Relaxed structures: amorphous SiO2/HfO2 with an oxide layer of 75% W and 25% Te

Each slab has the added oxide between SiO2 below and HfO2 above. Learned potentials melted, quenched and relaxed it. DFT then relaxed only its middle, for up to 12 steps.

A slab (Hf24O118Si24Te2W6), relaxed in r2SCAN:
174
Lattice="10.5 0 0 0 10.5 0 0 0 31" pbc="T T F"
O 8.393 4.509 5.347
O 8.244 7.063 5.337
O 7.973 9.884 5.421
O 0.347 5.81 5.558
O 7.394 2.097 5.689
O 5.726 4.216 5.822
O 3.001 4.612 5.851
Si 9.213 5.822 5.873
O 9.852 1.128 6.025
Si 7.237 3.66 6.125
Si 8.248 0.815 6.197
Si 8.273 8.459 6.178
O 0.649 3.451 6.268
Si 1.443 4.853 6.361
O 4.195 2.248 6.458
Si 4.308 3.884 6.545
O 9.821 8.393 6.615
Si 0.405 1.994 6.905
O 1.873 1.411 7.156
O 1.326 9.439 7.425
Si 3.43 1.327 7.545
O 9.158 5.789 7.5
O 7.431 8.527 7.593
O 3.8 10.243 7.65
O 7.485 3.846 7.738
O 7.784 0.582 7.751
O 1.698 5.361 7.892
Si 0.031 8.687 8.018
O 4.382 4.26 8.149
O 3.086 7.684 8.212
O 10.147 2.132 8.301
Si 2.68 9.255 8.273
Si 8.338 4.94 8.596
Si 7.905 9.722 8.632
Si 1.965 6.646 8.831
O 0.535 7.417 8.888
O 3.798 1.893 9.018
O 9.495 9.501 8.962
Si 4.296 3.358 9.49
O 7.351 5.936 9.501
O 9.3 4.098 9.655
Si 9.916 2.575 9.843
O 2.631 9.608 9.848
O 6.896 9.825 9.814
O 5.722 3.358 10.252
O 2.324 6.332 10.335
O 0.842 2.314 10.615
O 3.24 3.884 10.59
O 8.876 1.681 10.751
O 4.882 6.529 10.771
Si 6.522 6.361 10.862
Si 6.573 9.395 11.321
Si 3.402 9.707 11.277
O 5.011 9.771 11.421
Si 3.401 6.734 11.46
O 6.974 7.817 11.467
O 2.87 0.656 11.78
Si 6.075 3.663 11.817
Si 1.597 1.675 11.926
O 6.768 5.131 11.906
O 3.106 8.246 11.991
Si 8.113 1.373 12.159
Si 3.252 4.03 12.213
O 7.513 10.361 12.224
O 6.965 2.469 12.345
O 3.095 5.606 12.607
O 4.729 3.608 12.727
O 0.571 0.766 12.764
O 2.139 2.989 12.764
O 8.868 1.642 13.588
O 9.904 4.966 13.972
O 9.874 9.629 14.492
O 5.474 9.713 14.548
Te 10.321 0.995 14.573
O 6.636 4.647 15.092
O 8.133 7.646 15.177
O 5.717 1.902 15.347
O 5.499 7.059 15.257
O 0.2 7.291 15.41
W 10.33 5.463 15.538
Si 9.523 8.44 15.544
O 3.398 0.545 15.727
W 5.066 0.175 15.882
O 1.248 4.381 15.958
O 9.041 1.26 16.136
W 6.884 6.525 16.071
W 5.746 3.543 16.201
O 3.98 3.798 16.474
O 8.802 5.378 16.47
O 3.123 6.54 16.922
O 9.36 8.991 17.042
O 5.997 5.208 17.33
O 4.445 9.264 17.294
O 6.536 0.008 17.356
O 6.593 2.817 17.605
Hf 2.452 4.553 17.644
O 6.785 7.43 17.646
O 1.732 9.031 17.58
Hf 8.603 0.227 17.651
W 3.165 8.043 17.827
O 0.687 5.867 17.866
O 1.772 2.705 18.15
O 0.029 0.429 18.627
O 4.679 1.177 19.011
Hf 5.723 9.73 19.121
O 4.003 4.833 19.15
Hf 5.914 6.042 19.174
O 4.678 7.798 19.224
O 8.146 1.35 19.304
O 9.361 4.414 19.446
O 2.301 7.612 19.476
Te 0.886 1.943 19.582
Hf 6.397 2.405 19.609
W 0.086 5.7 19.584
O 10.132 7.601 19.655
Hf 0.87 9.251 19.689
O 7.62 9.287 19.692
O 2.114 0.511 19.889
O 1.608 4.756 19.893
O 6.654 4.338 19.952
O 7.703 6.467 20.055
O 6.14 0.579 20.726
Hf 3.892 1.101 20.883
O 4.307 9.598 20.881
Hf 8.517 7.972 21.042
Hf 3.439 4.486 21.096
O 9.872 9.949 21.092
O 2.407 2.619 21.187
O 4.981 2.809 21.221
O 4.997 6.165 21.226
Hf 3.545 7.763 21.17
Hf 8.056 0.553 21.264
O 7.78 2.614 21.341
Hf 8.194 4.646 21.275
O 10.148 5.779 21.456
O 1.698 9.011 21.494
O 2.433 6.212 21.932
O 7.527 9.233 22.328
O 7.739 6.569 22.511
O 9.908 7.915 22.733
O 9.411 3.808 22.889
O 4.272 4.296 23.006
O 6.902 0.914 23.114
O 9.61 1.019 23.143
O 6.8 4.361 23.124
O 4.339 7.766 23.13
Hf 0.197 9.826 23.08
O 4.289 0.916 23.165
O 1.518 4.389 23.348
Hf 0.848 6.385 23.331
Hf 5.779 2.643 23.501
Hf 5.885 6.176 23.531
Hf 0.447 2.587 23.608
O 1.589 0.73 23.673
Hf 5.686 9.855 23.844
O 1.611 8.333 23.878
Hf 8.46 7.597 24.203
O 6.485 8.124 24.333
Hf 8.371 4.289 24.526
O 9.764 6.022 24.539
O 9.199 9.497 24.642
Hf 8.239 0.976 24.679
Hf 3.065 4.392 24.651
Hf 3.165 1.112 24.812
Hf 3.305 7.738 24.788
O 4.412 2.713 25.041
O 7.133 2.728 25.009
O 7.334 5.963 25.029
O 4.49 6.004 25.05
O 2.036 6.147 25.092
O 9.608 2.646 25.161
O 1.934 2.722 25.213
O 3.866 9.693 25.236
O 6.623 0.033 25.419

A slab (Hf24O118Si24Te2W6), relaxed in r2SCAN:
174
Lattice="10.5 0 0 0 10.5 0 0 0 31" pbc="T T F"
O 4.413 2.258 5.433
O 3.94 5.146 5.483
O 2.058 3.404 5.622
O 4.41 7.723 5.737
O 5.436 10.142 5.824
O 2.868 0.084 5.894
O 1.858 6.798 5.892
O 9.622 7.086 5.941
Si 3.628 3.621 5.967
O 0.536 1.276 6.131
O 7.02 7.79 6.099
Si 4.308 0.776 6.182
Si 3.434 6.524 6.219
O 0.703 9.109 6.312
Si 5.616 8.594 6.388
O 10.113 3.799 6.463
Si 0.883 2.815 6.551
O 7.891 5.193 6.572
Si 0.564 7.515 6.569
Si 1.424 10.497 6.63
Si 8.194 6.815 6.693
Si 8.693 3.921 7.236
O 8.135 2.381 7.284
O 3.928 3.719 7.556
O 4.317 1.161 7.773
O 3.536 6.479 7.829
O 5.439 8.671 8.005
O 1.507 2.741 8.067
O 0.491 7.145 8.165
O 1.609 0.13 8.252
O 6.822 0.281 8.302
O 8.406 7.182 8.273
Si 4.563 2.6 8.51
Si 7.302 1.797 8.568
O 6.127 2.892 8.608
O 8.848 4.271 8.797
Si 1.221 1.483 9.055
Si 2.877 6.939 9.223
Si 9.74 7.282 9.212
Si 6.03 9.64 9.155
O 10.225 1.539 9.637
O 2.814 8.37 9.697
O 4.116 2.899 9.974
O 7.842 1.803 10.109
O 4.886 10.299 10.116
O 2.533 5.69 10.203
O 9.917 8.546 10.19
O 6.944 8.782 10.178
Si 8.746 4.835 10.292
O 9.75 6.081 10.279
O 2.071 1.499 10.444
O 7.245 5.202 10.736
Si 9.264 2.095 10.816
Si 3.292 2.243 11.153
O 9.416 3.672 11.176
O 4.724 5.68 11.524
Si 3.183 5.234 11.624
Si 4.569 10.282 11.723
Si 7.025 8.739 11.813
Si 9.966 8.695 11.836
O 2.913 3.625 11.901
Si 6.303 5.695 11.977
O 4.22 1.34 12.091
O 8.489 9.252 12.233
O 0.689 9.666 12.179
O 9.42 1.503 12.316
O 6.722 7.226 12.309
O 3.318 9.456 12.261
O 5.925 9.754 12.432
O 10.14 7.345 12.748
O 2.423 5.601 13.034
O 6.444 4.687 13.203
Si 1.986 9.592 13.185
O 1.074 2.803 13.662
W 9.261 2.263 14.047
O 1.986 8.131 13.974
W 2.3 3.983 14.105
O 1.934 0.282 14.227
O 7.462 2.206 14.216
O 4.027 3.38 14.422
O 9.433 3.918 14.428
Te 0.39 7.302 14.572
Hf 5.966 3.608 14.794
O 9.881 1.054 15.246
O 10.19 8.926 15.164
O 1.742 4.646 15.561
O 6.197 5.282 15.91
Te 0.814 10.485 16.137
O 8.767 6.485 16.272
O 6.149 2.55 16.538
O 1.639 7.101 16.714
O 1.177 1.897 16.99
W 7.292 6.158 17.08
O 3.609 3.246 17.256
O 8.766 2.323 17.496
O 3.2 0.417 17.555
O 7.124 10.473 17.559
O 10.225 10.083 17.681
W 7.187 1.759 17.777
O 6.684 7.682 17.825
O 3.827 8.372 18.038
W 2.633 2.126 18.077
W 2.572 7.089 18.188
O 7.617 5.042 18.425
O 3.733 5.713 18.351
Hf 7.295 9.179 19.15
O 1.679 8.527 19.305
Hf 3.409 9.936 19.325
O 9.022 8.1 19.445
O 6.725 2.189 19.486
O 3.908 1.583 19.617
O 1.933 3.2 19.581
Hf 10.43 9.807 19.64
O 1.751 6.155 19.711
O 1.603 0.514 19.762
O 5.418 9.799 19.769
O 8.592 0.174 19.918
O 5.233 4.187 20.229
Hf 3.297 4.744 20.251
O 9.018 3.362 20.396
Hf 7.295 4.394 20.404
O 3.504 8.627 21.148
O 7.069 8.434 21.151
Hf 8.511 1.759 21.3
Hf 1.944 1.851 21.276
Hf 5.133 2.257 21.263
Hf 1.732 7.439 21.334
Hf 8.95 7.398 21.383
O 0.086 8.752 21.438
O 7.51 5.921 21.594
O 10.479 1.158 21.75
O 3.361 3.273 21.698
Hf 5.357 9.223 21.708
O 6.573 0.569 21.848
O 3.22 6.006 21.803
O 0.008 6.199 21.827
O 3.597 0.675 21.871
O 6.927 3.081 21.857
O 1.703 2.081 23.466
O 5.205 2.079 23.464
O 8.705 2.079 23.464
O 1.703 7.332 23.474
O 5.203 7.329 23.468
O 8.708 7.328 23.471
O 1.706 4.806 23.666
O 5.205 4.805 23.665
O 8.707 4.803 23.664
O 1.706 10.054 23.663
O 5.206 10.053 23.661
O 8.71 10.052 23.663
Hf 3.456 0.668 23.949
Hf 6.958 0.666 23.948
Hf 10.457 0.668 23.95
Hf 3.455 5.92 23.957
Hf 6.957 5.917 23.955
Hf 10.456 5.919 23.958
Hf 5.205 3.329 25.05
Hf 8.706 3.329 25.05
Hf 1.705 3.332 25.052
Hf 1.706 8.584 25.056
Hf 5.207 8.582 25.052
Hf 8.708 8.582 25.054
O 3.458 2.037 25.42
O 6.956 2.037 25.418
O 10.453 2.036 25.423
O 3.461 7.288 25.428
O 6.953 7.289 25.423
O 10.454 7.286 25.432
O 3.455 4.478 25.48
O 6.956 4.478 25.478
O 10.456 4.477 25.48
O 3.455 9.73 25.476
O 6.958 9.73 25.475
O 10.458 9.728 25.479

A slab (Hf24O118Si24Te2W6), relaxed in r2SCAN:
174
Lattice="10.5 0 0 0 10.5 0 0 0 31" pbc="T T F"
O 0.461 9.756 5.444
O 0.655 1.933 5.55
O 9.621 7.134 5.64
O 3.019 0.403 5.877
O 9.746 4.379 5.944
Si 1.363 0.512 6.054
Si 9.87 8.713 6.138
O 8.379 9.39 6.128
Si 10.28 2.947 6.535
Si 9.252 5.818 6.587
O 5.738 10.232 6.557
Si 4.124 10.233 6.935
O 7.651 5.815 6.993
O 3.642 8.702 6.995
O 8.962 2.128 7.073
O 4.944 6.432 7.071
Si 7.14 9.61 7.185
O 2.16 6.698 7.534
O 0.056 8.493 7.591
O 1.25 0.537 7.67
Si 3.674 7.267 7.706
Si 6.43 6.566 7.785
O 6.796 8.162 7.849
O 0.745 3.134 7.85
O 10.139 5.967 7.944
Si 0.728 7.141 8.186
O 7.773 0.113 8.298
O 4.055 0.388 8.428
Si 8.644 1.46 8.525
Si 0.999 1.764 8.707
O 10.081 1.242 9.311
O 6.143 5.999 9.307
O 3.961 7.389 9.301
O 2.304 2.021 9.604
O 7.987 2.5 9.601
Si 3.609 1.062 9.808
O 0.912 7.26 9.791
O 5.027 1.71 10.229
Si 5.163 6.935 10.276
O 5.958 8.305 10.695
O 3.126 0.101 11.013
Si 8.258 2.805 11.183
O 8.244 4.412 11.428
Si 1.054 7.32 11.388
O 4.741 6.115 11.567
Si 5.556 1.509 11.744
O 2.086 8.485 11.825
O 9.653 2.329 11.869
O 0.638 0.172 12.017
O 7.034 2.109 11.96
O 1.451 5.928 12.144
O 10.124 7.751 12.071
Te 7.761 6.067 12.185
Si 6.063 8.956 12.188
Si 2.134 10.051 12.156
O 5.523 10.472 12.223
O 4.465 2.363 12.538
O 7.647 9.069 12.57
Si 10.241 1.207 12.888
O 5.442 7.92 13.214
Si 4.799 6.326 13.294
O 6.462 5.558 13.379
O 8.927 0.601 13.61
O 9.001 6.09 13.631
O 4.24 4.743 13.669
Si 1.93 6.084 13.742
O 3.281 6.914 13.674
Si 9.961 7.439 13.685
O 2.627 10.454 13.697
Si 4.577 3.228 13.883
Si 8.2 9.701 13.969
O 0.68 1.667 14.124
O 0.847 7.142 14.388
O 9.328 8.667 14.476
O 3.279 2.531 14.682
O 5.894 2.851 14.66
O 1.783 4.821 14.723
O 7.104 9.928 15.093
W 2.249 1.113 15.163
Te 7.803 3.054 15.29
O 5.044 6.611 15.285
O 9.373 2.816 16.384
O 1.053 10.304 16.4
O 3.32 0.489 16.466
O 7.057 1.778 16.516
O 1.482 2.331 16.485
Hf 2.37 4.201 16.504
O 7.042 4.318 16.554
O 8.14 6.924 16.683
W 4.622 7.216 16.838
O 3.247 8.566 16.797
O 4.165 3.593 16.948
O 5.837 8.497 17.109
Hf 7.082 10.205 17.053
O 2.976 6.119 17.192
O 8.966 0.019 17.444
Hf 10.305 1.421 17.411
O 5.447 0.664 17.839
Hf 5.707 2.789 17.793
W 7.651 5.729 17.795
O 5.551 5.927 17.822
W 2.258 9.773 17.799
O 1.275 4.53 18.197
O 9.164 4.908 18.207
O 1.557 8.341 18.718
O 1.161 0.458 18.828
O 6.661 4.17 19.111
Hf 2.214 6.21 19.119
O 10.254 2.474 19.222
O 3.652 10.062 19.225
O 4.318 2.162 19.327
O 6.833 9.681 19.313
O 6.913 1.7 19.438
O 7.288 6.787 19.366
O 3.982 7.337 19.405
W 10.427 4.326 19.74
O 0.197 6.273 19.709
W 5.438 0.454 19.774
O 3.544 4.809 19.782
Hf 5.373 5.681 19.955
O 9.592 9.627 20.445
Hf 0.249 0.796 20.748
O 1.329 4.132 20.795
O 8.955 4.283 20.79
Hf 7.245 8.273 20.847
Hf 7.289 3.021 20.912
Hf 3.556 3.115 20.929
Hf 0.194 8.047 20.892
Hf 3.409 8.666 20.93
O 5.268 9.606 21.116
O 2.104 7.046 21.248
O 1.631 9.6 21.153
O 5.477 4.152 21.287
O 5.439 1.585 21.376
O 8.942 1.65 21.413
O 2.05 1.73 21.352
O 5.672 7.054 21.394
O 8.888 7.257 21.433
O 0.215 2.963 23.027
O 3.712 2.964 23.024
O 7.213 2.965 23.025
O 0.217 8.215 23.02
O 3.715 8.214 23.022
O 7.217 8.216 23.021
O 0.214 0.436 23.221
O 3.714 0.437 23.217
O 7.216 0.439 23.219
O 0.211 5.687 23.221
O 3.715 5.688 23.22
O 7.212 5.687 23.219
Hf 1.964 1.551 23.509
Hf 5.465 1.552 23.506
Hf 8.966 1.552 23.51
Hf 1.963 6.801 23.505
Hf 5.464 6.803 23.506
Hf 8.962 6.801 23.507
Hf 0.213 4.215 24.611
Hf 3.713 4.215 24.609
Hf 7.211 4.215 24.609
Hf 0.214 9.463 24.608
Hf 3.714 9.465 24.607
Hf 7.215 9.466 24.607
O 1.965 0.11 25.034
O 5.463 0.111 25.031
O 8.963 0.112 25.036
O 1.964 2.919 24.982
O 5.463 2.919 24.979
O 8.965 2.92 24.982
O 1.963 5.361 25.032
O 5.463 5.361 25.034
O 8.96 5.361 25.035
O 1.963 8.169 24.976
O 5.466 8.171 24.977
O 8.964 8.17 24.978

A slab (Hf24O118Si24Te2W6), relaxed in r2SCAN:
174
Lattice="10.5 0 0 0 10.5 0 0 0 31" pbc="T T F"
O 3.448 8.718 5.36
O 0.634 7.739 5.515
O 6.03 9.548 5.49
O 8.596 8.468 5.849
O 4.009 0.845 5.957
O 7.993 0.663 6.122
Si 2.166 7.961 6.086
Si 4.506 9.771 6.072
O 9.42 3.087 6.24
O 9.349 5.873 6.332
O 2.666 6.396 6.312
Si 7.485 9.611 6.263
O 3.148 3.468 6.424
Si 9.773 7.464 6.404
O 10.472 0.589 6.506
Si 9.185 1.55 6.8
Si 3.411 1.947 7.019
Si 9.834 4.478 7.045
Si 2.521 4.906 7.02
O 0.948 4.583 7.194
O 1.863 9.152 7.2
Si 1.078 0.036 7.562
O 2.069 1.305 7.677
O 4.611 9.432 7.669
O 7.209 9.273 7.826
O 10.144 7.732 7.981
O 4.399 2.02 8.317
O 8.902 1.745 8.4
O 3.348 5.159 8.378
O 9.188 4.302 8.534
Si 5.838 8.989 8.624
O 0.243 10.16 8.902
O 5.655 7.423 9.012
O 6.674 3.071 9.182
Si 8.324 3.054 9.203
Si 9.519 7.23 9.459
Si 5.146 2.582 9.619
O 8.058 6.501 9.586
Si 3.928 5.142 9.897
O 0.227 6.325 10.116
Si 6.514 6.66 10.122
O 6.207 9.649 10.057
O 5.518 5.404 10.233
O 4.015 3.573 10.29
O 9.403 8.575 10.359
Si 0.202 9.554 10.406
O 5.264 1.428 10.72
O 8.778 3.057 10.735
O 2.881 6.122 10.692
O 1.459 8.514 10.816
Si 1.473 6.877 11.019
O 0.073 0.234 11.493
O 6.472 7.503 11.489
Si 6.344 9.121 11.605
Si 4.665 0.853 12.079
O 3.024 0.833 12.218
Si 9.236 3.403 12.223
O 4.989 9.765 12.249
O 0.302 3.932 12.273
O 7.561 9.648 12.508
O 1.203 6.54 12.623
O 8.373 4.667 12.786
Si 10.082 0.617 13.024
O 9.199 1.987 13.024
O 5.24 1.753 13.272
O 4.863 5.905 13.326
O 8.771 7.372 13.588
Te 1.119 4.95 13.685
O 9.604 9.785 13.727
Te 2.402 10.343 13.746
O 0.966 1.063 13.849
Si 8.147 8.91 13.919
Si 8.551 5.819 13.958
O 6.464 8.126 14.127
O 10.033 5.363 14.6
W 5.572 6.665 14.675
Si 4.666 1.919 14.784
O 7.194 5.684 14.848
O 3.945 8.033 14.795
O 3.531 0.665 14.98
O 3.86 3.272 15.008
O 8.008 9.412 15.497
O 2.11 5.929 15.749
O 5.906 1.642 15.764
O 1.616 8.8 16.001
O 4.639 6.112 16.226
W 2.864 7.544 16.162
Hf 3.482 4.379 16.702
O 1.743 2.989 16.904
O 5.565 9.036 16.915
W 7.243 9.147 17.219
O 0.175 0.537 17.259
O 8.978 4.941 17.29
O 7.703 7.428 17.294
O 5.274 3.606 17.377
O 7.639 0.736 17.468
W 6.115 2.022 17.662
O 10.208 7.707 17.842
O 3.127 7.782 17.91
W 1.109 1.843 18.129
O 4.855 1.009 18.235
Hf 0.892 9.216 18.203
O 2.295 0.408 18.413
W 9.053 6.238 18.41
O 2.993 4.828 18.453
O 7.465 9.448 19.08
O 7.13 2.439 19.162
O 10.139 2.167 19.319
Hf 8.447 0.731 19.475
O 10.39 5.695 19.533
O 2.081 2.529 19.625
O 7.711 6.099 19.569
O 10.089 9.93 19.588
O 4.927 6.075 19.91
O 4.613 9.558 19.938
O 1.847 8.799 19.974
O 4.582 2.668 20.129
Hf 3.699 7.699 20.068
Hf 3.603 0.867 20.177
Hf 3.484 4.461 20.35
O 2.456 6.337 20.788
O 7.253 0.735 21.094
Hf 6.414 5.987 21.321
O 1.977 0.682 21.372
Hf 0.676 2.513 21.355
Hf 6.188 2.641 21.405
O 7.308 4.203 21.424
Hf 0.625 5.835 21.407
Hf 6.113 9.454 21.399
Hf 0.575 9.62 21.384
O 7.174 7.841 21.518
O 1.965 4.081 21.583
O 9.941 0.828 21.823
O 10.347 7.737 21.82
O 4.776 0.763 21.874
O 10.015 4.146 21.853
O 4.842 4.373 21.91
O 4.602 7.901 21.865
O 0.695 2.527 23.505
O 5.945 2.517 23.506
O 0.697 6.015 23.5
O 5.947 6.019 23.503
O 0.697 9.518 23.504
O 5.948 9.513 23.505
O 3.42 2.517 23.699
O 8.668 2.522 23.696
O 3.422 6.016 23.696
O 8.671 6.019 23.693
O 3.421 9.516 23.696
O 8.673 9.522 23.699
Hf 4.536 0.766 23.99
Hf 9.786 0.772 23.989
Hf 4.537 4.268 23.989
Hf 9.788 4.27 23.986
Hf 4.54 7.766 23.989
Hf 9.788 7.768 23.984
Hf 1.951 2.518 25.087
Hf 7.202 2.519 25.089
Hf 1.952 6.016 25.085
Hf 7.205 6.017 25.086
Hf 1.953 9.515 25.087
Hf 7.203 9.517 25.088
O 0.659 0.774 25.458
O 3.099 0.765 25.512
O 5.908 0.767 25.459
O 8.349 0.77 25.514
O 0.66 4.274 25.462
O 3.102 4.267 25.513
O 5.911 4.271 25.459
O 8.352 4.269 25.512
O 0.661 7.767 25.456
O 3.101 7.766 25.513
O 5.912 7.768 25.463
O 8.353 7.767 25.509

A slab (Hf24O118Si24Te2W6), relaxed in r2SCAN:
174
Lattice="10.5 0 0 0 10.5 0 0 0 31" pbc="T T F"
O 0.962 0.732 5.527
O 6.463 9.793 5.474
O 8.982 10.395 5.535
O 8.366 7.775 5.712
O 3.79 0.089 5.755
O 9.45 2.54 5.775
O 7.145 3.904 5.854
Si 9.97 1.032 6.135
O 9.337 5.275 6.085
Si 7.912 9.303 6.053
O 4.889 5.607 6.158
O 4.597 8.189 6.202
Si 5.062 9.721 6.312
Si 2.286 0.317 6.391
O 4.737 3.018 6.398
Si 8.681 3.822 6.422
Si 5.747 4.28 6.589
Si 9.066 6.73 6.766
Si 4.341 6.861 7.063
O 0.046 7.358 7.096
O 1.889 9.407 7.103
O 2.49 1.681 7.265
O 2.732 6.909 7.408
Si 3.699 2.698 7.587
Si 1.471 7.931 7.66
O 7.829 9.237 7.686
O 9.979 0.842 7.751
O 5.452 10.163 7.851
O 8.748 3.639 8.042
O 8.011 6.479 8.026
O 3.157 4.156 8.128
O 6.177 4.528 8.14
O 5.326 6.929 8.372
Si 6.609 5.971 8.747
Si 6.807 9.943 8.741
O 4.516 2.015 8.806
O 0.675 4.201 8.766
O 7.649 0.758 9.2
Si 9.293 0.814 9.221
Si 9.728 3.691 9.328
O 1.153 8.141 9.264
Si 2.189 4.296 9.412
O 9.831 9.984 9.941
O 9.745 2.192 9.953
O 6.398 9.03 10.021
O 9.25 7.369 10.137
Si 10.39 8.501 10.24
Si 3.818 1.999 10.265
O 2.543 3.006 10.343
O 2.679 5.584 10.28
O 6.996 6.013 10.312
O 9.306 4.749 10.457
O 3.211 0.557 10.682
Si 8.544 6.105 10.878
O 4.478 7.412 11.127
O 5.043 2.422 11.226
Si 5.648 8.536 11.379
Si 3.401 6.279 11.564
O 0.272 8.5 11.803
O 4.979 9.818 12.087
O 7.346 3.949 12.243
Si 3.522 10.47 12.158
O 8.639 6.36 12.479
O 2.202 6.877 12.458
O 6.702 8.02 12.466
W 6.336 2.605 12.56
O 4.155 5.181 12.562
O 7.323 1.224 12.74
O 2.467 9.439 12.715
Si 1.438 8.238 12.855
O 3.485 1.191 13.214
Si 7.747 7.314 13.45
O 5.33 2.979 14.071
O 8.704 8.46 14.177
W 3.991 4.654 14.379
O 0.907 8.213 14.385
O 2.902 3.284 14.662
O 7.046 6.517 14.658
O 2.909 5.9 14.893
W 3.957 1.359 15.029
O 5.452 0.565 15.093
Te 9.941 8.123 15.598
O 2.884 0.1 15.71
O 5.163 4.808 15.81
O 10.066 9.82 16.31
O 9.448 1.968 16.602
Hf 6.416 6.561 16.557
O 3.828 2.194 16.796
Te 1.401 4.994 16.817
O 4.771 7.518 16.824
O 1.474 6.856 17.07
O 7.905 7.609 17.386
O 6.41 2.216 17.615
Hf 5.007 3.617 17.717
O 3.107 4.975 17.708
O 5.167 10.32 17.746
Hf 3.196 0.245 17.835
W 9.761 0.774 17.76
O 1.137 0.966 18.035
O 6.302 5.189 18.031
O 7.938 10.466 18.016
Si 6.455 0.697 18.135
Hf 3.334 7.169 18.087
O 0.29 4.682 18.282
O 2.572 8.968 18.531
O 10.203 9.439 19.111
Hf 8.463 8.176 19.236
O 9.591 1.778 19.315
O 3.359 1.069 19.617
O 4.726 3.737 19.67
O 4.514 6.715 19.677
O 10.121 7.08 19.677
O 6.271 0.836 19.78
O 1.989 6.892 19.927
O 1.907 3.487 19.961
Hf 6.232 5.365 20.117
Hf 1.061 1.7 20.16
Hf 0.798 5.238 20.205
O 7.298 6.987 20.194
W 0.933 8.55 20.279
O 7.575 4.007 20.368
O 1.428 10.322 20.662
O 7.871 9.575 20.8
W 6.648 0.199 21.419
Hf 3.568 3.38 21.351
Hf 3.404 0.082 21.483
Hf 8.829 3.131 21.549
Hf 3.542 6.733 21.451
O 2.74 8.587 21.454
O 10.092 4.797 21.641
O 2.412 5.135 21.663
O 5.283 9.376 21.731
O 10.363 1.895 21.778
O 0.109 8.45 21.803
O 4.987 1.542 21.889
O 2.419 1.814 21.866
O 5.051 5.234 21.858
O 7.597 1.577 22.081
O 3.83 3.451 23.549
O 9.083 3.463 23.528
O 3.833 6.949 23.541
O 9.085 6.961 23.525
O 3.83 10.461 23.542
O 9.083 10.467 23.528
O 1.108 3.461 23.741
O 6.355 3.461 23.731
O 1.111 6.964 23.732
O 6.357 6.959 23.722
O 1.108 10.463 23.737
O 6.353 10.463 23.726
Hf 5.235 1.711 24.027
Hf 10.492 1.713 24.02
Hf 5.238 5.209 24.027
Hf 10.494 5.213 24.016
Hf 5.24 8.709 24.019
Hf 10.495 8.713 24.017
Hf 2.573 3.458 25.133
Hf 7.827 3.464 25.113
Hf 2.575 6.958 25.126
Hf 7.826 6.963 25.108
Hf 2.575 10.459 25.128
Hf 7.824 10.464 25.11
O 3.866 1.704 25.506
O 6.675 1.713 25.547
O 9.114 1.717 25.485
O 3.866 5.208 25.501
O 6.675 5.216 25.547
O 9.115 5.217 25.48
O 3.867 8.704 25.49
O 6.675 8.713 25.54
O 9.114 8.714 25.478
O 1.423 1.71 25.557
O 1.423 5.213 25.553
O 1.424 8.711 25.554
